Relaxed structures: amorphous Si50B45P5 oxide

A learned potential made each cell by melting and quenching, and DFT then relaxed it at 0 K.

A cell of the glass, with its volume free (B16O65P2Si18), relaxed in r2SCAN+rVV10:
101
Lattice="11.2785 0 0 0 11.2785 0 0 0 11.2785" pbc="T T T"
O 6.101 6.144 0.066
O 1.739 6.377 0.072
O 5.52 10.498 0.184
B 9.833 4.822 0.386
O 10.061 3.472 0.557
O 10.82 5.71 0.611
O 2.164 0.338 0.938
Si 10.479 1.974 0.924
B 0.825 5.953 1.001
B 5.59 6.407 1.281
O 4.455 7.106 1.421
O 9.224 1.292 1.73
Si 5.092 10.373 1.718
O 3.88 9.343 1.93
O 0.394 1.81 2.054
B 3.647 8.008 2.078
P 1.492 0.693 2.176
O 4.767 0.578 2.321
O 1.137 5.78 2.317
O 6.284 5.876 2.39
O 6.383 9.799 2.513
O 2.557 7.628 2.781
O 0.885 10.68 2.886
B 1.923 6.489 3.188
O 2.384 1.367 3.27
Si 9.107 1.144 3.353
Si 3.904 0.918 3.64
O 4.923 4.323 3.731
B 11.092 10.444 3.722
O 7.675 0.492 3.763
P 5.664 5.734 3.815
O 8.476 9.265 3.872
Si 7.158 10.206 3.856
O 10.239 0.187 3.984
O 9.483 2.552 4.078
O 4.841 6.848 4.255
O 10.806 9.252 4.323
O 4.543 2.106 4.517
O 1.983 6.033 4.467
O 3.77 10.815 4.45
B 5.067 3.332 4.689
O 6.909 5.433 4.746
B 9.487 9.158 4.785
O 6.179 9.973 5.132
Si 10.115 2.858 5.548
Si 4.633 10.111 5.622
O 10.011 4.465 5.731
B 2.394 6.393 5.708
O 5.81 3.608 5.816
B 6.793 4.562 5.831
O 0.351 2.429 5.982
O 3.915 8.752 6.083
O 9.158 9.035 6.094
O 1.937 7.536 6.344
O 3.145 5.508 6.442
O 9.142 2.138 6.608
B 2.726 8.57 6.756
O 4.497 11.141 6.838
O 7.667 4.64 6.857
O 9.445 6.693 6.931
O 6.734 1.197 6.967
Si 9.226 5.115 6.988
O 7.024 7.588 7.22
Si 8.601 8.029 7.228
O 2.613 2.223 7.409
Si 1.014 2.455 7.481
Si 8.175 1.433 7.653
Si 5.453 0.664 7.804
O 5.273 6.143 7.834
O 2.369 9.421 7.76
Si 3.787 5.539 7.938
O 8.758 11.266 8.04
B 3.687 2.733 8.102
B 6.512 6.636 8.08
O 0.873 3.911 8.212
O 0.293 1.325 8.387
O 9.895 4.6 8.37
O 4.706 1.916 8.476
O 3.802 4.031 8.474
B 11.241 4.851 8.587
O 8.869 8.705 8.659
O 7.987 2.354 8.975
O 2.982 6.447 8.996
B 1.838 9.517 9.018
O 5.962 10.959 8.974
O 0.35 6.034 9.13
O 7.304 6.174 9.109
Si 9.014 10.201 9.225
O 1.713 10.78 9.565
Si 0.322 0.323 9.672
O 1.447 8.414 9.73
O 10.535 10.392 9.664
Si 1.622 6.811 9.783
B 7.119 2.551 10.023
O 6.71 3.807 10.342
Si 7.214 5.331 10.497
O 8.008 10.457 10.475
Si 6.554 11.182 10.459
O 6.679 1.495 10.777
O 11.068 1.248 10.903
O 8.638 5.311 11.241

A cell of the glass, with its volume free (B16O65P2Si18), relaxed in r2SCAN+rVV10:
101
Lattice="11.184 0 0 0 11.184 0 0 0 11.184" pbc="T T T"
Si 1.456 3.112 0.172
B 9.089 1.919 0.422
O 3.054 2.849 0.374
O 5.536 4.046 0.616
O 3.334 5.321 0.84
O 2.785 10.207 0.786
O 0.439 6.464 0.899
B 4.151 10.318 0.937
O 7.095 6.247 1.054
Si 4.03 3.878 1.183
O 7.602 8.545 1.471
O 9.554 9.856 1.534
B 6.799 7.442 1.645
O 9.505 2.098 1.708
O 0.772 3.043 1.667
B 8.93 8.646 1.717
O 0.38 0.426 1.789
O 0.727 8.81 2.036
O 4.775 10.082 2.103
Si 0.051 7.332 2.182
O 9.619 7.556 2.185
Si 11.005 10.141 2.225
Si 10.996 1.889 2.287
O 5.677 7.616 2.406
O 4.028 3.478 2.733
Si 5.19 8.963 3.195
O 0.441 6.556 3.526
O 2.4 5.248 3.729
O 10.796 10.307 3.826
O 10.951 1.806 3.9
O 3.861 8.579 4.046
Si 3.4 4.025 4.115
B 1.125 5.547 4.12
O 6.333 9.536 4.197
Si 0.197 0.395 4.619
O 1.841 0.386 4.687
O 7.469 2.695 4.712
O 2.583 2.871 4.885
O 4.626 4.569 5.023
B 3.81 7.613 4.999
O 0.607 4.811 5.152
O 4.942 6.901 5.295
O 9.555 5.499 5.459
O 7.191 0.362 5.626
Si 2.607 1.451 5.665
O 2.643 7.416 5.679
Si 6.778 9.995 5.678
B 10.603 4.673 5.788
B 4.955 5.632 5.821
P 7.306 1.884 5.908
O 4.179 1.178 5.998
O 10.779 0.277 6.099
O 7.602 6.648 6.114
B 8.376 5.525 6.162
O 8.031 9.167 6.317
O 5.54 9.774 6.729
B 4.745 2.132 6.818
O 6.108 2.285 6.841
O 10.494 3.744 6.806
B 2.233 6.765 6.81
O 8.493 1.96 6.947
O 8.015 4.534 7.011
O 1.78 1.305 7.07
O 2.588 5.479 7.146
O 5.129 5.433 7.17
Si 7.825 7.812 7.211
Si 0.633 0.182 7.336
O 3.928 3.072 7.409
O 1.316 9.869 7.374
Si 9.06 3.393 7.495
O 1.347 7.436 7.594
Si 3.843 4.633 7.792
B 0.811 8.683 7.809
B 5.611 9.099 7.91
O 8.99 7.284 8.214
O 6.519 8.117 8.15
O 10.838 8.67 8.543
O 10.924 0.509 8.617
O 4.947 0.78 8.811
B 10.211 7.47 8.805
O 4.72 9.414 8.932
O 9.091 3.394 9.099
O 3.699 4.722 9.387
P 4.4 10.83 9.534
O 10.778 6.512 9.604
O 2.829 10.807 9.667
B 8.168 3.641 10.092
O 7.344 4.742 10.062
Si 11.11 0.653 10.196
O 2.285 6.784 10.205
O 0.902 1.902 10.47
Si 3.619 5.891 10.517
O 5.17 6.4 10.549
O 1.03 4.47 10.574
Si 0.825 6.083 10.581
O 0.746 10.5 10.719
O 9.65 0.941 10.814
B 2.105 10.49 10.815
O 4.913 10.702 11.021
O 8.139 2.796 11.16
Si 6.302 5.344 11.158

A cell of the glass, with its volume free (B16O65P2Si18), relaxed in r2SCAN+rVV10:
101
Lattice="11.1779 0 0 0 11.1779 0 0 0 11.1779" pbc="T T T"
O 3.361 5.311 0.001
P 10.358 3.318 0.095
O 0.053 9.882 0.349
O 2.936 7.418 0.938
O 10.523 7.451 1.039
B 9.316 6.806 1.121
Si 4.498 7.881 1.085
O 4.016 2.025 1.212
O 8.131 7.517 1.162
O 10.54 3.375 1.625
O 9.297 5.544 1.613
Si 10.657 8.984 1.559
O 4.591 9.382 1.708
O 5.385 6.867 1.979
B 8.141 8.572 2.063
O 9.171 9.471 2.052
B 4.501 1.228 2.206
B 3.718 10.036 2.545
Si 10.09 4.628 2.647
O 3.722 0.203 2.654
O 5.71 1.509 2.761
O 0.438 8.969 2.829
O 7.189 8.548 3.037
O 2.733 9.29 3.122
Si 6.344 7.161 3.245
O 0.147 5.351 3.416
B 1.463 9.592 3.481
O 7.293 5.928 3.636
O 9.084 4 3.722
Si 6.255 1.897 4.224
O 6.562 3.489 4.26
Si 7.729 4.581 4.407
O 7.634 1.103 4.468
B 0.225 6.243 4.475
O 5.351 7.362 4.522
O 1.169 10.44 4.489
O 9.839 0.256 4.633
O 1.451 6.576 4.987
O 10.236 6.781 4.975
O 5.064 9.848 5.066
B 8.656 0.631 5.216
O 5.078 1.654 5.285
Si 11.038 10.656 5.413
P 4.953 8.475 5.536
O 3.5 8.047 5.919
O 10.477 9.229 5.911
O 8.065 4.835 5.973
O 8.084 8.021 6.006
O 2.631 1.086 6.108
Si 9.72 7.827 6.117
Si 2.512 6.765 6.19
O 3.395 5.421 6.328
O 8.57 0.502 6.587
Si 4.128 1.55 6.557
O 0.414 0.346 6.662
O 5.817 8.138 6.819
B 1.628 0.847 7.002
B 7.18 7.98 7.047
O 5.829 4.873 7.213
O 7.248 2.653 7.253
O 3.974 3.002 7.294
Si 7.33 4.282 7.317
Si 4.262 4.588 7.413
O 4.714 0.495 7.621
O 1.743 7.143 7.554
O 9.993 7.304 7.622
Si 8.028 1.365 7.834
O 1.882 1.095 8.336
O 7.551 7.773 8.344
O 1.268 3.362 8.518
O 10.425 4.619 8.693
O 8.038 4.728 8.655
O 7.086 0.444 8.751
O 9.232 1.872 8.81
O 3.81 5.17 8.863
Si 9.059 7.523 8.946
Si 5.517 0.124 8.962
B 1.955 2.257 9.021
Si 1.977 7.864 8.98
O 3.47 8.477 9.042
O 0.933 9.089 9.135
B 0.335 4.067 9.211
O 5.427 9.751 9.324
O 10.525 0.003 9.383
B 9.193 4.93 9.446
B 10.025 1.205 9.675
B 4.65 8.71 9.694
O 9.536 8.843 9.748
Si 10.877 9.72 9.949
O 9.208 6.286 9.968
B 3.99 4.703 10.133
O 4.952 0.974 10.21
O 2.6 2.285 10.213
O 1.75 6.764 10.157
O 4.785 3.607 10.363
O 0.434 3.968 10.652
O 9.127 3.967 10.687
O 5.066 7.926 10.743
Si 4.106 2.201 10.807
O 10.392 1.804 10.906
B 2.645 6.483 11.156

A cell of the glass, with its volume free (B17O64PSi18), relaxed in r2SCAN+rVV10:
100
Lattice="11.367 0 0 0 11.367 0 0 0 11.367" pbc="T T T"
B 7.994 6.507 0.007
O 9.58 4.206 0.195
O 1.366 9.724 0.437
B 10.498 3.249 0.519
B 3.111 6.022 0.903
O 7.244 9.315 0.877
B 5.956 9.78 0.905
Si 8.773 9.754 1.084
O 1.788 5.87 1.246
Si 7.974 1.282 1.34
O 8.267 6.626 1.346
O 6.377 1.146 1.542
O 4.087 5.277 1.542
O 11.303 3.453 1.561
B 0.875 6.814 1.638
O 8.767 11.274 1.638
O 10.914 6.507 1.658
B 1.577 9.298 1.726
O 1.327 8.019 2.112
O 9.538 8.771 2.11
O 5.281 9.815 2.09
Si 9.529 7.144 2.229
B 5.43 1.796 2.275
O 4.185 1.284 2.388
O 8.578 2.357 2.372
O 1.687 1.882 2.603
O 2.004 10.212 2.643
O 4.535 7.48 2.753
Si 0.529 2.933 2.943
O 5.731 2.985 2.939
Si 4.602 5.894 2.953
Si 4.991 8.881 3.378
Si 3.003 1.562 3.466
O 6.096 5.607 3.484
B 2.809 10.394 3.728
O 10.75 2.202 3.834
O 1.161 4.192 3.755
O 9.384 6.738 3.777
Si 9.18 2.583 3.873
O 9.08 4.159 4.144
O 3.537 5.462 4.087
O 3.73 9.498 4.175
B 5.789 2.869 4.303
O 2.783 0.247 4.362
O 3.295 2.848 4.434
O 6.189 8.685 4.466
Si 2.555 4.305 4.586
B 6.54 5.119 4.676
O 5.781 1.59 4.803
O 7.202 10.772 4.842
Si 9.049 5.602 4.875
O 8.39 1.725 4.999
O 6.063 3.911 5.144
B 6.87 9.525 5.309
O 7.517 5.759 5.384
Si 7.08 0.884 5.469
O 2.231 4.673 6.108
O 10.081 5.7 6.084
O 7.222 9.169 6.571
O 6.764 0.785 7.055
B 1.542 3.995 7.09
B 10.959 5.534 7.098
O 0.251 4.34 7.333
O 4.198 1.712 7.53
O 2.179 2.975 7.732
B 3.545 2.879 7.842
O 11.195 6.586 7.948
Si 5.686 1.374 8.124
Si 7.608 8.96 8.117
O 4.247 3.978 8.305
O 7.333 7.398 8.409
O 9.142 9.441 8.415
B 5.593 3.951 8.629
O 6.269 2.771 8.687
O 6.263 5.081 8.917
O 9.162 2.882 9.101
O 4.757 7.249 9.114
O 2.174 6.243 9.171
O 6.685 9.742 9.186
O 5.446 0.363 9.349
Si 6.256 6.624 9.33
Si 0.558 6.409 9.392
O 0.206 10.113 9.439
O 9.579 0.444 9.494
O 2.625 8.798 9.646
Si 9.957 10.227 9.574
Si 3.286 7.299 9.77
B 5.842 10.548 9.882
P 9.333 1.852 10.104
O 11.194 5.198 10.178
Si 1.17 9.138 10.313
O 0.377 7.711 10.352
O 9.023 6.211 10.494
B 9.933 5.218 10.723
O 6.732 6.729 10.896
O 9.528 9.675 11.027
O 8.122 1.645 11.113
O 10.529 2.065 11.149
O 5.362 10.226 11.128
O 3.484 6.925 11.33

A cell of the glass, with its volume free (B16O65P2Si18), relaxed in r2SCAN+rVV10:
101
Lattice="11.6043 0 0 0 11.6043 0 0 0 11.6043" pbc="T T T"
B 10.084 5.615 0.148
O 2.747 7.719 0.248
O 4.748 5.653 0.261
B 4.475 10.88 0.327
O 3.079 10.714 0.416
B 6 5.246 0.599
O 10.94 5.191 1.092
O 5.442 10.522 1.19
Si 6.97 11.084 1.296
O 0.799 7.124 1.433
B 1.997 7.76 1.392
O 6.594 5.821 1.679
O 7.865 9.811 1.702
O 8.475 7.218 1.843
B 0.235 5.945 1.987
B 7.882 6.005 2.071
O 1.311 4.979 2.398
O 2.519 8.474 2.444
O 10.24 11.339 2.395
O 6.993 0.621 2.458
Si 8.652 8.666 2.519
O 10.237 9.008 2.544
B 10.93 10.164 2.647
O 8.564 5.01 2.736
B 10.333 0.93 2.988
O 0.61 10.239 3.059
O 11.595 1.533 3.218
O 11.015 6.218 3.213
O 9.244 1.581 3.444
Si 9.898 5.177 3.646
Si 1.777 9.27 3.623
B 1.586 4.767 3.67
Si 7.716 1.136 3.798
O 10.644 3.706 3.903
O 8.084 8.554 4.031
O 1.504 3.36 4.126
P 0.132 2.709 4.206
O 2.856 10.222 4.378
O 6.986 2.407 4.471
O 1.859 5.634 4.663
O 1.14 8.247 4.699
O 7.805 11.574 4.919
O 9.349 5.496 5.117
O 5.302 10.857 5.176
O 6.242 4.732 5.338
Si 3.967 10.007 5.521
O 11.536 2.118 5.612
Si 1.385 6.908 5.557
Si 7.942 8.203 5.597
O 4.405 8.453 5.638
Si 6.929 3.355 5.783
B 6.01 5.991 5.812
O 7.012 6.905 5.802
Si 6.739 10.906 5.941
B 3.931 7.299 6.198
B 9.049 4.904 6.313
O 4.758 6.226 6.307
O 9.392 8.015 6.278
O 7.242 9.444 6.349
O 8.41 3.697 6.383
O 0.049 6.557 6.363
O 2.622 7.169 6.576
O 1.846 0.936 6.996
O 6.095 2.677 6.983
O 3.426 10.484 6.973
Si 0.525 1.822 7.122
Si 10.29 6.98 7.124
O 6.602 0.133 7.313
O 9.423 5.602 7.418
Si 3.023 0.175 7.83
O 0.832 3.227 7.844
O 10.929 1.05 7.92
Si 5.878 1.417 7.972
O 4.275 1.177 8.058
O 10.681 7.647 8.538
O 11.551 5.289 9.218
Si 0.302 3.754 9.3
O 2.47 11.344 9.289
O 6.54 1.674 9.422
O 9.006 0.901 9.459
P 10.517 1.26 9.453
O 10.562 2.838 9.584
Si 11.356 6.816 9.75
O 1.187 7.456 10.088
O 11.354 0.538 10.397
Si 7.746 1.337 10.443
O 1.364 3.482 10.443
O 2.836 5.798 10.462
Si 3.036 0.168 10.74
O 4.7 0.045 10.78
B 2.265 6.999 10.795
B 2.477 2.937 10.984
O 10.323 6.732 10.977
O 2.523 1.6 11.194
O 8.273 2.649 11.218
B 3.715 5.059 11.218
O 3.55 3.702 11.343
B 7.97 3.969 11.401
O 7.468 0.154 11.507
O 6.636 4.299 11.451
O 8.905 4.938 11.508

A cell of the glass, with its volume free (B16O65P2Si18), relaxed in r2SCAN+rVV10:
101
Lattice="11.404 0 0 0 11.404 0 0 0 11.404" pbc="T T T"
B 4.381 4.487 0.128
Si 6.355 0.614 0.256
Si 10.71 6.391 0.318
B 1.526 7.835 0.259
O 9.17 6.874 0.448
O 0.187 7.754 0.498
Si 3.913 8.872 0.51
O 7.625 1.445 0.854
O 2.319 8.776 0.86
O 4.801 4.971 1.317
O 11.174 5.314 1.433
O 5.224 0.624 1.453
O 4.906 9.082 1.768
B 8.29 1.069 2.001
B 4.502 1.433 2.188
B 5.893 8.331 2.388
O 8.234 11.174 2.431
Si 4.627 5.827 2.649
O 3.138 6.489 2.684
O 5.726 7.008 2.657
O 8.935 2.012 2.762
O 7.079 8.874 2.774
O 3.82 2.146 2.903
Si 11.169 5.206 3.05
O 9.63 5.533 3.465
Si 7.944 10.003 3.501
O 0.207 3.749 3.632
O 0.703 6.378 3.676
O 1.989 8.648 3.807
O 6.818 2.915 3.915
O 4.877 4.852 3.912
Si 2.166 7.016 3.866
O 9.376 9.452 4.078
Si 8.335 2.37 4.224
O 1.438 11.04 4.44
B 1.004 3.377 4.695
Si 6.112 4.173 4.675
Si 8.866 5.121 4.826
O 7.263 5.333 4.812
O 7.069 10.51 4.78
P 1.43 9.66 4.87
O 9.123 3.527 5.035
O 1.987 4.268 5.062
O 8.307 1.082 5.184
B 10.056 9.054 5.18
O 2.922 6.763 5.256
O 0.025 9.036 5.25
O 0.834 2.241 5.462
B 7.496 0.072 5.641
O 9.509 6.003 5.996
O 5.643 3.599 6.11
B 2.749 4.025 6.19
O 2.265 9.381 6.185
O 9.419 8.598 6.324
B 1.754 1.948 6.453
B 2.723 6.282 6.516
O 2.851 2.756 6.659
O 3.257 5.079 6.879
O 7.222 0.005 6.967
Si 9.416 7.182 7.088
O 1.64 0.939 7.375
O 1.998 7.008 7.408
Si 6.144 3.37 7.621
Si 2.107 8.596 7.622
O 7.293 2.253 7.766
B 7.692 0.961 7.854
O 8.09 7.014 8.015
O 6.753 4.769 8.122
O 10.656 6.835 8.119
O 0.423 4.536 8.17
O 0.762 9.159 8.326
O 3.908 11.235 8.409
O 3.457 8.743 8.509
O 4.929 3 8.583
Si 2.494 0.616 8.732
O 9.344 4.791 8.651
O 8.594 0.596 8.802
P 10.81 5.384 8.761
Si 7.911 5.592 8.806
B 0.46 10.338 8.958
O 10.609 10.831 8.992
O 5.959 9.5 9.096
B 9.263 10.827 9.072
Si 4.385 9.888 9.183
O 8.599 9.711 9.494
O 1.478 11.051 9.543
O 2.995 1.773 9.749
Si 4.523 2.274 9.945
Si 7.162 9.449 10.198
O 5.67 1.156 10.299
O 10.96 5.677 10.283
O 7.637 5.83 10.371
O 3.727 5.237 10.598
B 3.383 6.531 10.844
O 2.056 6.874 10.823
O 4.08 10.024 10.787
O 7.288 8.06 11.002
B 8.038 6.93 11.093
O 4.328 7.44 11.227
O 4.627 3.182 11.274
O 6.863 10.534 11.351
